Relaxed structures from a DFT study of the reaction Hf* + TaCl5(g) → [1 Ta in Hf's place, with 1 Cl adsorbed]* + HfCl4(g) at a top Hf atom (originally bonded to 6 O) on bare monoclinic HfO2(-111)

They can include metastable forms and reference structures, such as a clean host or a free molecule. Learned potentials proposed many of the starting structures, and made any amorphous part.

A slab (ClHf35O72Ta), relaxed in r2SCAN+rVV10 with the first 36 atoms held:
109
Lattice="11.8704 0 0 -4.9449 11.0328 0 0 0 27.5" pbc="T T F"
O 7.925 3.174 6
O 2.319 6.852 6
O -3.286 10.529 6
O 10.59 0.415 6.448
O 4.985 4.093 6.448
O -0.62 7.771 6.448
O 4.385 0.5 6.553
O -1.22 4.177 6.553
O 5.045 7.855 6.553
O 8.164 0.628 6.949
Hf 9.442 2.306 6.904
O 2.559 4.306 6.949
Hf 3.837 5.984 6.904
O -3.046 7.983 6.949
Hf -1.768 9.662 6.904
O 1.771 1.988 7.136
O 8.036 5.665 7.136
O 2.431 9.343 7.136
Hf 3.791 2.556 7.16
Hf -1.815 6.234 7.16
Hf 4.451 9.911 7.16
Hf 6.25 0.095 7.445
Hf 0.579 0.316 7.425
Hf 0.645 3.773 7.445
Hf 6.844 3.994 7.425
Hf 6.91 7.45 7.445
Hf 1.239 7.671 7.425
O 5.826 2.099 7.943
O 0.221 5.776 7.943
O 6.486 9.454 7.943
O -0.571 2.208 8.154
O 5.695 5.886 8.154
O 0.089 9.564 8.154
O 8.513 3.061 8.492
O 2.908 6.738 8.492
O -2.697 10.416 8.492
O 3.73 2.889 9.13
O -1.868 6.592 9.132
O 4.402 10.266 9.123
O 6.634 0.188 9.499
O 1.038 3.851 9.493
O 7.304 7.533 9.497
O 0.228 0.266 9.728
O 6.495 3.945 9.728
O 0.888 7.629 9.737
Hf 5.485 2.022 10.03
Hf -0.12 5.712 10.021
Hf 6.163 9.371 10.038
O -1.392 4.111 10.144
O 4.205 0.436 10.2
Hf -0.293 2.235 10.246
O 4.876 7.782 10.16
Hf 5.98 5.922 10.271
Hf 0.37 9.612 10.297
Hf 8.545 3.553 10.487
Hf 2.938 7.231 10.495
Hf -2.683 10.876 10.516
O 9.663 1.669 10.603
O 4.041 5.349 10.582
O -1.56 9.033 10.587
Hf 8.37 0.072 10.734
Hf 2.768 3.765 10.736
Hf -2.847 7.455 10.767
O 8.033 5.521 11.048
O 2.42 9.206 11.049
O 1.729 1.84 11.091
O 7.231 1.935 11.274
O 1.622 5.603 11.267
O -3.978 9.274 11.284
O 4.516 2.892 11.629
O -1.089 6.555 11.633
O 5.116 10.169 11.614
O -0.274 2.872 12.257
O 6.025 6.442 12.269
O 0.43 10.132 12.303
O 8.901 3.579 12.588
O 3.251 7.247 12.599
O -2.351 10.946 12.635
O 2.42 3.686 12.825
O 8.068 0.039 12.852
O -3.179 7.364 12.874
O 0.139 0.205 13.251
Hf 1.461 1.754 13.323
Hf 7.622 2.032 13.315
Hf 7.696 5.495 13.336
Hf 2.051 5.689 13.314
Hf 2.072 9.157 13.362
Hf -3.542 9.405 13.451
Hf 4.496 3.254 13.59
O 6.519 3.823 13.554
Hf -1.097 6.883 13.589
O 0.925 7.433 13.645
Hf 5.151 10.593 13.56
Ta -1.16 3.486 13.79
O 0.116 5.085 13.814
O 6.377 8.889 13.836
O 5.734 1.506 13.875
Hf 5.101 7.195 13.859
Hf -0.538 10.828 13.936
O -1.52 8.85 14.004
O 9.541 1.729 14.18
O 3.904 5.292 14.2
O 3.305 1.756 14.27
O -2.272 5.253 14.297
O 3.943 9.04 14.302
O 0.196 2.606 14.726
O 6.62 6.306 14.758
O 1.019 9.968 14.794
Cl -3.124 10.565 15.656

A slab (ClHf35O72Ta), relaxed in r2SCAN+rVV10 with the first 36 atoms held:
109
Lattice="11.8704 0 0 -4.9449 11.0328 0 0 0 27.5" pbc="T T F"
O 7.925 3.174 6
O 2.319 6.852 6
O -3.286 10.529 6
O 10.59 0.415 6.448
O 4.985 4.093 6.448
O -0.62 7.771 6.448
O 4.385 0.5 6.553
O -1.22 4.177 6.553
O 5.045 7.855 6.553
O 8.164 0.628 6.949
Hf 9.442 2.306 6.904
O 2.559 4.306 6.949
Hf 3.837 5.984 6.904
O -3.046 7.983 6.949
Hf -1.768 9.662 6.904
O 1.771 1.988 7.136
O 8.036 5.665 7.136
O 2.431 9.343 7.136
Hf 3.791 2.556 7.16
Hf -1.815 6.234 7.16
Hf 4.451 9.911 7.16
Hf 6.25 0.095 7.445
Hf 0.579 0.316 7.425
Hf 0.645 3.773 7.445
Hf 6.844 3.994 7.425
Hf 6.91 7.45 7.445
Hf 1.239 7.671 7.425
O 5.826 2.099 7.943
O 0.221 5.776 7.943
O 6.486 9.454 7.943
O -0.571 2.208 8.154
O 5.695 5.886 8.154
O 0.089 9.564 8.154
O 8.513 3.061 8.492
O 2.908 6.738 8.492
O -2.697 10.416 8.492
O 3.729 2.899 9.12
O -1.861 6.587 9.129
O 4.398 10.27 9.136
O 6.64 0.174 9.499
O 1.031 3.855 9.49
O 7.303 7.539 9.496
O 0.232 0.269 9.723
O 6.485 3.942 9.733
O 0.896 7.63 9.732
Hf 5.505 2.02 10.04
Hf -0.12 5.702 10.026
Hf 6.14 9.383 10.027
O 4.211 0.427 10.175
Hf -0.302 2.246 10.242
O -1.399 4.114 10.169
O 4.873 7.789 10.161
Hf 5.988 5.921 10.282
Hf 0.376 9.601 10.276
Hf 8.521 3.525 10.509
Hf 2.94 7.235 10.496
Hf -2.665 10.892 10.493
O 9.665 1.673 10.588
O 4.052 5.351 10.61
O -1.568 9.032 10.584
Hf 2.77 3.765 10.72
Hf -2.84 7.431 10.744
Hf 8.36 0.103 10.778
O 8.045 5.51 11.037
O 1.712 1.84 11.085
O 2.436 9.211 11.062
O 7.235 1.919 11.266
O 1.625 5.609 11.264
O -3.983 9.277 11.281
O 4.433 2.816 11.604
O -1.067 6.579 11.634
O 5.177 10.234 11.645
O -0.262 2.866 12.266
O 6.067 6.521 12.253
O 0.416 10.088 12.281
O 8.896 3.561 12.629
O 3.24 7.262 12.608
O -2.356 10.949 12.608
O 2.428 3.696 12.824
O -3.152 7.347 12.845
O 8.044 0.052 12.892
O 6.41 3.857 13.194
Hf 1.464 1.783 13.302
Hf 7.687 5.446 13.339
Hf 2.037 5.701 13.312
Hf -3.565 9.363 13.326
Hf 2.098 9.164 13.358
Hf 7.638 2.067 13.467
O 0.271 0.142 13.597
Hf 4.478 3.253 13.555
Hf -1.108 6.904 13.597
Hf 5.175 10.59 13.599
O 0.905 7.464 13.657
O 5.678 1.525 13.799
Ta -1.165 3.47 13.808
O 0.111 5.114 13.787
Hf 5.11 7.176 13.855
O 6.415 8.852 13.893
Hf -0.5 10.86 13.867
O 9.746 1.61 13.992
O -2.24 5.302 14.249
O 3.898 5.295 14.183
O -1.706 8.964 14.202
O 3.241 1.702 14.318
O 3.961 9.042 14.307
O 0.246 2.663 14.732
O 6.595 6.235 14.752
O 1.007 9.986 14.771
Cl 7.857 3.043 15.723

A slab (ClHf35O72Ta), relaxed in r2SCAN+rVV10 with the first 36 atoms held:
109
Lattice="11.8704 0 0 -4.9449 11.0328 0 0 0 27.5" pbc="T T F"
O 7.925 3.174 6
O 2.319 6.852 6
O -3.286 10.529 6
O 10.59 0.415 6.448
O 4.985 4.093 6.448
O -0.62 7.771 6.448
O 4.385 0.5 6.553
O -1.22 4.177 6.553
O 5.045 7.855 6.553
O 8.164 0.628 6.949
Hf 9.442 2.306 6.904
O 2.559 4.306 6.949
Hf 3.837 5.984 6.904
O -3.046 7.983 6.949
Hf -1.768 9.662 6.904
O 1.771 1.988 7.136
O 8.036 5.665 7.136
O 2.431 9.343 7.136
Hf 3.791 2.556 7.16
Hf -1.815 6.234 7.16
Hf 4.451 9.911 7.16
Hf 6.25 0.095 7.445
Hf 0.579 0.316 7.425
Hf 0.645 3.773 7.445
Hf 6.844 3.994 7.425
Hf 6.91 7.45 7.445
Hf 1.239 7.671 7.425
O 5.826 2.099 7.943
O 0.221 5.776 7.943
O 6.486 9.454 7.943
O -0.571 2.208 8.154
O 5.695 5.886 8.154
O 0.089 9.564 8.154
O 8.513 3.061 8.492
O 2.908 6.738 8.492
O -2.697 10.416 8.492
O 3.726 2.9 9.135
O -1.861 6.598 9.117
O 4.402 10.259 9.132
O 6.641 0.186 9.5
O 1.04 3.843 9.494
O 7.296 7.543 9.493
O 0.238 0.273 9.722
O 6.488 3.943 9.733
O 0.886 7.626 9.739
Hf 5.482 2.031 10.027
Hf -0.098 5.701 10.035
Hf 6.143 9.373 10.029
O -1.39 4.107 10.139
O 4.206 0.434 10.168
Hf -0.299 2.241 10.236
O 4.869 7.789 10.19
Hf 5.977 5.931 10.286
Hf 0.382 9.601 10.286
Hf 8.542 3.551 10.484
Hf 2.92 7.205 10.518
Hf -2.664 10.898 10.495
O 9.653 1.672 10.578
O 4.051 5.347 10.586
O -1.555 9.035 10.618
Hf 8.371 0.077 10.749
Hf -2.839 7.432 10.724
Hf 2.758 3.789 10.766
O 8.024 5.52 11.03
O 1.722 1.846 11.101
O 2.442 9.197 11.053
O 7.232 1.93 11.278
O 1.626 5.594 11.266
O -3.982 9.284 11.275
O 4.491 2.859 11.636
O -1.153 6.499 11.603
O 5.199 10.253 11.638
O -0.295 2.812 12.267
O 6.047 6.476 12.282
O 0.462 10.19 12.264
O 8.915 3.575 12.58
O 3.253 7.241 12.638
O -2.372 10.959 12.614
O -3.152 7.365 12.837
O 8.073 0.032 12.854
O 2.398 3.702 12.869
Hf 1.47 1.791 13.308
Hf 7.645 2.027 13.318
Hf 7.682 5.49 13.334
O 0.794 7.512 13.266
Hf -3.578 9.375 13.321
Hf 2.092 9.122 13.352
O 6.536 3.799 13.524
Hf 2.067 5.727 13.46
O 0.25 0.166 13.63
Hf 4.508 3.221 13.592
Hf -1.125 6.916 13.553
Hf 5.167 10.592 13.6
O 0.072 5.134 13.749
Ta -1.158 3.519 13.79
O 5.754 1.49 13.912
Hf 5.077 7.153 13.907
O 6.4 8.862 13.853
Hf -0.488 10.838 13.869
O 4.094 5.187 14.009
O 9.55 1.73 14.191
O -1.709 8.972 14.185
O 3.263 1.684 14.319
O -2.286 5.268 14.292
O 3.986 9.082 14.273
O 0.216 2.68 14.728
O 6.644 6.293 14.772
O 0.984 9.906 14.766
Cl 2.347 6.744 15.711

A slab (ClHf35O72Ta), relaxed in r2SCAN+rVV10 with the first 36 atoms held:
109
Lattice="11.8704 0 0 -4.9449 11.0328 0 0 0 27.5" pbc="T T F"
O 7.925 3.174 6
O 2.319 6.852 6
O -3.286 10.529 6
O 10.59 0.415 6.448
O 4.985 4.093 6.448
O -0.62 7.771 6.448
O 4.385 0.5 6.553
O -1.22 4.177 6.553
O 5.045 7.855 6.553
O 8.164 0.628 6.949
Hf 9.442 2.306 6.904
O 2.559 4.306 6.949
Hf 3.837 5.984 6.904
O -3.046 7.983 6.949
Hf -1.768 9.662 6.904
O 1.771 1.988 7.136
O 8.036 5.665 7.136
O 2.431 9.343 7.136
Hf 3.791 2.556 7.16
Hf -1.815 6.234 7.16
Hf 4.451 9.911 7.16
Hf 6.25 0.095 7.445
Hf 0.579 0.316 7.425
Hf 0.645 3.773 7.445
Hf 6.844 3.994 7.425
Hf 6.91 7.45 7.445
Hf 1.239 7.671 7.425
O 5.826 2.099 7.943
O 0.221 5.776 7.943
O 6.486 9.454 7.943
O -0.571 2.208 8.154
O 5.695 5.886 8.154
O 0.089 9.564 8.154
O 8.513 3.061 8.492
O 2.908 6.738 8.492
O -2.697 10.416 8.492
O 3.729 2.872 9.134
O -1.855 6.598 9.122
O 4.384 10.261 9.145
O 6.652 0.178 9.513
O 1.034 3.845 9.492
O 7.292 7.543 9.494
O 0.231 0.274 9.724
O 6.479 3.927 9.743
O 0.906 7.64 9.746
Hf 5.509 2.007 10.044
Hf -0.118 5.703 10.024
Hf 6.122 9.394 10.053
O 4.208 0.435 10.184
O -1.392 4.12 10.16
O 4.869 7.776 10.185
Hf -0.311 2.243 10.259
Hf 5.976 5.92 10.258
Hf 0.389 9.617 10.281
Hf 8.526 3.54 10.481
Hf 2.937 7.219 10.504
Hf -2.671 10.897 10.494
O 9.64 1.679 10.553
O 4.028 5.333 10.557
O -1.551 9.041 10.594
Hf 2.769 3.752 10.729
Hf -2.839 7.444 10.719
Hf 8.425 0.071 10.836
O 8.027 5.537 10.994
O 1.692 1.843 11.105
O 2.438 9.212 11.124
O 7.229 1.901 11.324
O 1.597 5.576 11.269
O -3.97 9.279 11.264
O 4.483 2.849 11.648
O -1.085 6.567 11.633
O 5.18 10.212 11.661
O -0.388 2.744 12.312
O 6.001 6.369 12.262
O 0.44 10.161 12.285
O 8.865 3.625 12.528
O 3.221 7.162 12.578
O -2.365 10.938 12.61
O 2.393 3.677 12.83
O -3.167 7.354 12.819
O 8.204 0.1 13.036
Hf 1.376 1.774 13.314
Hf 7.684 5.472 13.295
Hf 1.995 5.671 13.316
Hf -3.577 9.363 13.308
Hf 7.604 2.102 13.41
Hf 2.075 9.145 13.367
O 6.449 3.827 13.518
O 0.233 0.098 13.573
Hf 4.436 3.218 13.61
Hf -1.133 6.926 13.591
O 0.884 7.479 13.597
O 6.392 8.731 13.78
Hf 5.194 10.375 13.838
O 5.685 1.52 13.919
Ta -1.248 3.532 13.863
O 0.069 5.164 13.85
Hf 5.058 7.05 13.872
Hf -0.518 10.855 13.877
O 3.859 5.244 14.23
O -1.712 8.959 14.189
O 3.208 1.69 14.313
O -2.303 5.335 14.277
O 3.907 8.829 14.292
O 9.274 2.343 14.565
O 0.191 2.674 14.72
O 6.619 6.225 14.752
O 0.982 9.955 14.774
Cl 5.338 10.915 16.153
